Relaxed structures: P-4m2 CdZnTe2(001) [zincblende (100)] on Fm-3m NaCl(100)

4 cells of CdZnTe2(001) on 5 of NaCl(100), with [010] along [01-3]; the film is strained by −0.9% and −0.9% in the plane and +1.1% along its normal. The learned potential PET-MAD placed the film on the substrate, for up to three pairs of terminations. DFT then relaxed up to 6 Å on each side of the interface, with the rest of the substrate held and the rest of the film rigid, and the same atoms of each slab alone.

The interface (16 Cd, 35 Cl, 35 Na, 32 Te and 16 Zn atoms), relaxed in r2SCAN+rVV10:
134
Lattice="3.9255 7.8509 0 -7.8509 3.9255 0 0 0 56" pbc="T T F"
Cl -1.96 1.96 6.574
Cl -5.885 5.886 6.574
Cl -1.96 5.886 6.574
Cl 1.966 5.886 6.574
Cl -1.96 9.811 6.574
Na -7.848 3.925 6.68
Na -3.922 3.925 6.68
Na 0.003 3.924 6.68
Na -3.922 7.85 6.68
Na 0.003 7.85 6.68
Na -1.952 1.968 9.388
Cl -7.848 3.925 9.419
Cl -3.923 3.925 9.419
Cl 0.002 3.925 9.419
Na -5.877 5.893 9.388
Na -1.952 5.893 9.388
Na 1.974 5.893 9.388
Cl -3.923 7.85 9.419
Cl 0.003 7.85 9.419
Na -1.952 9.819 9.388
Na 0 0 12.186
Cl -1.963 1.963 12.186
Na -3.926 3.925 12.186
Na 0 3.925 12.186
Cl -5.888 5.888 12.186
Cl -1.963 5.888 12.186
Cl 1.963 5.888 12.186
Na -3.925 7.851 12.186
Na 0 7.851 12.186
Cl -1.963 9.814 12.186
Cl 0 0 14.962
Na -1.963 1.963 14.962
Cl -3.926 3.925 14.962
Cl 0 3.925 14.962
Na -5.888 5.888 14.962
Na -1.963 5.888 14.962
Na 1.963 5.888 14.962
Cl -3.925 7.851 14.962
Cl 0 7.851 14.962
Na -1.963 9.814 14.962
Na 0 0 17.738
Cl -1.963 1.963 17.738
Na -3.926 3.925 17.738
Na 0 3.925 17.738
Cl -5.888 5.888 17.738
Cl -1.963 5.888 17.738
Cl 1.963 5.888 17.738
Na -3.925 7.851 17.738
Na 0 7.851 17.738
Cl -1.963 9.814 17.738
Na -1.976 1.956 20.49
Cl -3.923 3.941 20.478
Cl -0.009 3.924 20.473
Na -5.891 5.894 20.494
Na -1.957 5.906 20.505
Na 1.953 5.862 20.539
Cl -0.002 7.852 20.542
Na -1.955 9.843 20.535
Cl 3.895 7.823 20.572
Cl -3.9 7.885 20.585
Cl -2.093 1.955 23.221
Na -0.091 3.781 23.198
Na -3.843 4.087 23.212
Cl -5.904 5.894 23.183
Cl -1.837 5.917 23.258
Na 0.005 7.859 23.339
Na -0.093 0.118 23.408
Cl 1.924 5.688 23.468
Na -3.857 7.739 23.454
Cl -1.926 10.025 23.452
Zn 1.207 5.349 25.96
Zn -1.406 10.421 25.955
Te 0.001 3.186 26.402
Te -4.129 4.734 26.407
Te 2.1 7.556 26.69
Te -2.431 8.278 26.703
Cd -2.068 3.957 28.192
Cd -5.993 5.927 28.195
Cd -0.158 7.902 28.394
Cd -4.086 9.884 28.381
Te -3.067 2.062 30.048
Te -6.975 4.021 30.044
Te -1.136 5.881 30.049
Te -5.074 7.864 30.046
Zn -1.12 1.029 31.525
Zn -5.046 2.992 31.525
Zn 0.843 4.955 31.525
Zn -3.083 6.918 31.525
Te -0.139 2.992 33.004
Te -4.064 4.955 33.004
Te 1.824 6.918 33.004
Te -2.102 8.88 33.004
Cd -2.102 3.974 34.751
Cd -6.027 5.936 34.751
Cd -0.139 7.899 34.751
Cd -4.064 9.862 34.751
Te -3.083 2.011 36.498
Te -7.008 3.974 36.498
Te -1.12 5.936 36.498
Te -5.046 7.899 36.498
Zn -1.12 1.029 37.977
Zn -5.046 2.992 37.977
Zn 0.843 4.955 37.977
Zn -3.083 6.918 37.977
Te -0.139 2.992 39.456
Te -4.064 4.955 39.456
Te 1.824 6.918 39.456
Te -2.102 8.88 39.456
Cd -2.102 3.974 41.203
Cd -6.027 5.936 41.203
Cd -0.139 7.899 41.203
Cd -4.064 9.862 41.203
Te -3.083 2.011 42.95
Te -7.008 3.974 42.95
Te -1.12 5.936 42.95
Te -5.046 7.899 42.95
Zn -1.12 1.029 44.429
Zn -5.046 2.992 44.429
Zn 0.843 4.955 44.429
Zn -3.083 6.918 44.429
Te -0.142 2.983 45.893
Te -4.06 4.965 45.893
Te 1.828 6.928 45.893
Te -2.104 8.872 45.893
Cd -2.096 3.982 47.654
Cd -6.024 5.94 47.656
Cd -0.135 7.902 47.656
Cd -4.058 9.87 47.654
Zn -1.128 1.033 49.462
Te -3.312 2.135 49.45
Te -6.789 3.868 49.458
Te -0.901 5.831 49.458
Zn -3.09 6.921 49.462
Te -5.275 8.023 49.45

The strained slab of P-4m2 CdZnTe2(001) [zincblende (100)] alone (16 Cd, 32 Te and 16 Zn atoms), relaxed in r2SCAN+rVV10:
64
Lattice="3.9255 7.8509 0 -7.8509 3.9255 0 0 0 36" pbc="T T F"
Te -0.255 2.765 6.522
Zn -5.046 2.997 6.509
Zn 0.842 4.961 6.509
Te -3.948 5.192 6.523
Te 1.94 7.156 6.523
Te -2.218 8.653 6.522
Cd -2.103 3.975 8.316
Cd -6.029 5.938 8.316
Cd -0.141 7.9 8.316
Cd -4.066 9.863 8.316
Te -3.097 2.018 10.069
Te -7.004 3.972 10.069
Te -1.115 5.934 10.069
Te -5.059 7.906 10.069
Zn -1.126 1.03 11.548
Zn -5.051 2.993 11.548
Zn 0.837 4.956 11.548
Zn -3.089 6.918 11.548
Te -0.145 2.993 13.027
Te -4.07 4.956 13.027
Te 1.818 6.918 13.027
Te -2.107 8.881 13.027
Cd -2.107 3.974 14.774
Cd -6.033 5.937 14.774
Cd -0.145 7.9 14.774
Cd -4.07 9.863 14.774
Te -3.089 2.012 16.52
Te -7.014 3.974 16.52
Te -1.126 5.937 16.52
Te -5.051 7.9 16.52
Zn -1.126 1.03 18
Zn -5.051 2.993 18
Zn 0.837 4.956 18
Zn -3.089 6.918 18
Te -0.145 2.993 19.479
Te -4.07 4.956 19.479
Te 1.818 6.918 19.479
Te -2.107 8.881 19.479
Cd -2.107 3.974 21.226
Cd -6.033 5.937 21.226
Cd -0.145 7.9 21.226
Cd -4.07 9.863 21.226
Te -3.089 2.012 22.972
Te -7.014 3.974 22.972
Te -1.126 5.937 22.972
Te -5.051 7.9 22.972
Zn -1.126 1.03 24.451
Zn -5.051 2.993 24.451
Zn 0.837 4.956 24.451
Zn -3.089 6.918 24.451
Te -0.147 2.984 25.915
Te -4.066 4.966 25.915
Te 1.823 6.928 25.915
Te -2.11 8.873 25.915
Cd -2.101 3.983 27.677
Cd -6.029 5.941 27.679
Cd -0.141 7.903 27.679
Cd -4.064 9.871 27.677
Zn -1.133 1.034 29.484
Te -3.318 2.135 29.473
Te -6.795 3.869 29.481
Te -0.906 5.832 29.481
Zn -3.096 6.922 29.484
Te -5.281 8.024 29.473
